Relaxed surfaces of BaHfAl2O6 (C2/c)

Miller indices refer to the conventional cell with roughly a = 10.3 Å, b = 9.4 Å, c = 5.6 Å, beta = 105.0°. A slab's termination, or an adsorbate's site, needn't be the most stable one. Unless it was free, the lattice is the bulk crystal's, which may come from another functional.

A (110) slab with F added as an adsorbate (8 Al, 4 Ba, 1 F, 4 Hf and 24 O atoms, net moment 1 μB), relaxed in r2SCAN with the first 27 atoms held:
41
Lattice="5.7307 0 0 1.2859 6.8425 0 0 0 27.8764" pbc="T T F"
Ba 5.938 1.446 6.581
O 2.454 0.476 6.754
O 1.858 3.67 7.093
O 4.841 3.851 7.081
Al 6.251 4.437 7.839
Al 3.358 3.728 7.976
O 6.191 6.184 8.133
Hf 3.03 0.318 8.531
O 3.634 2.189 8.798
O 3.252 5.241 9.085
O 1.153 0.966 9.433
O 0.794 4.027 9.655
Hf 1.512 6.073 10.024
Al 1.151 2.433 10.449
O 5.37 6.802 10.6
O 2.595 2.37 11.449
O 5.527 2.185 11.565
Ba 4.357 4.547 11.569
Al 3.998 1.321 11.72
O 1.948 5.78 11.942
O 3.783 0.85 13.434
Al 1.733 5.309 13.657
Ba 1.374 2.083 13.807
O 5.935 4.445 13.811
O 3.135 4.26 13.927
O 1.646 6.671 14.776
Al 4.58 4.197 14.927
Hf 4.244 0.712 15.407
O 4.851 2.584 15.521
O 4.542 5.663 15.933
O 2.446 1.296 16.424
Hf 2.668 6.27 16.682
O 2.159 4.331 16.927
O 5.316 0.337 17.235
Al 2.43 2.68 17.648
O 3.968 2.688 18.45
Al 5.255 1.536 18.574
O 0.998 2.448 18.62
O 3.085 5.869 18.609
Ba 5.619 4.894 18.712
F 4.941 0.432 19.852

A (110) slab with F added as an adsorbate (8 Al, 4 Ba, 1 F, 4 Hf and 24 O atoms, net moment 1 μB), relaxed in r2SCAN with the first 27 atoms held:
41
Lattice="5.7307 0 0 1.2859 6.8425 0 0 0 27.8764" pbc="T T F"
Ba 5.938 1.446 6.581
O 2.454 0.476 6.754
O 1.858 3.67 7.093
O 4.841 3.851 7.081
Al 6.251 4.437 7.839
Al 3.358 3.728 7.976
O 6.191 6.184 8.133
Hf 3.03 0.318 8.531
O 3.634 2.189 8.798
O 3.252 5.241 9.085
O 1.153 0.966 9.433
O 0.794 4.027 9.655
Hf 1.512 6.073 10.024
Al 1.151 2.433 10.449
O 5.37 6.802 10.6
O 2.595 2.37 11.449
O 5.527 2.185 11.565
Ba 4.357 4.547 11.569
Al 3.998 1.321 11.72
O 1.948 5.78 11.942
O 3.783 0.85 13.434
Al 1.733 5.309 13.657
Ba 1.374 2.083 13.807
O 5.935 4.445 13.811
O 3.135 4.26 13.927
O 1.646 6.671 14.776
Al 4.58 4.197 14.927
Hf 4.183 0.563 15.347
O 4.941 2.6 15.69
O 4.554 5.661 15.967
O 2.454 1.437 16.179
O 2.16 4.401 16.429
Hf 2.656 6.338 16.855
O 5.278 0.459 17.199
Al 2.386 2.894 17.383
Al 5.216 2.193 17.482
O 0.887 2.777 18.235
O 3.896 2.959 18.242
F 2.573 0.233 18.388
O 2.281 5.264 18.505
Ba 5.419 5.106 18.83

A (110) slab (8 Al, 4 Ba, 4 Hf and 24 O atoms), relaxed in r2SCAN with the first 27 atoms held:
40
Lattice="5.7307 0 0 1.2859 6.8425 0 0 0 27.8764" pbc="T T F"
Ba 5.938 1.446 6.581
O 2.454 0.476 6.754
O 1.858 3.67 7.093
O 4.841 3.851 7.081
Al 6.251 4.437 7.839
Al 3.358 3.728 7.976
O 6.191 6.184 8.133
Hf 3.03 0.318 8.531
O 3.634 2.189 8.798
O 3.252 5.241 9.085
O 1.153 0.966 9.433
O 0.794 4.027 9.655
Hf 1.512 6.073 10.024
Al 1.151 2.433 10.449
O 5.37 6.802 10.6
O 2.595 2.37 11.449
O 5.527 2.185 11.565
Ba 4.357 4.547 11.569
Al 3.998 1.321 11.72
O 1.948 5.78 11.942
O 3.783 0.85 13.434
Al 1.733 5.309 13.657
Ba 1.374 2.083 13.807
O 5.935 4.445 13.811
O 3.135 4.26 13.927
O 1.646 6.671 14.776
Al 4.58 4.197 14.927
Hf 4.218 0.558 15.353
O 4.937 2.603 15.722
O 4.577 5.665 15.943
O 2.479 1.389 16.292
O 2.097 4.441 16.579
Hf 2.7 6.312 16.845
O 5.27 0.447 17.243
Al 2.374 2.902 17.402
Al 5.212 2.194 17.538
O 0.891 2.779 18.297
O 3.875 2.961 18.285
O 3.276 6.155 18.622
Ba 5.524 5.186 18.796
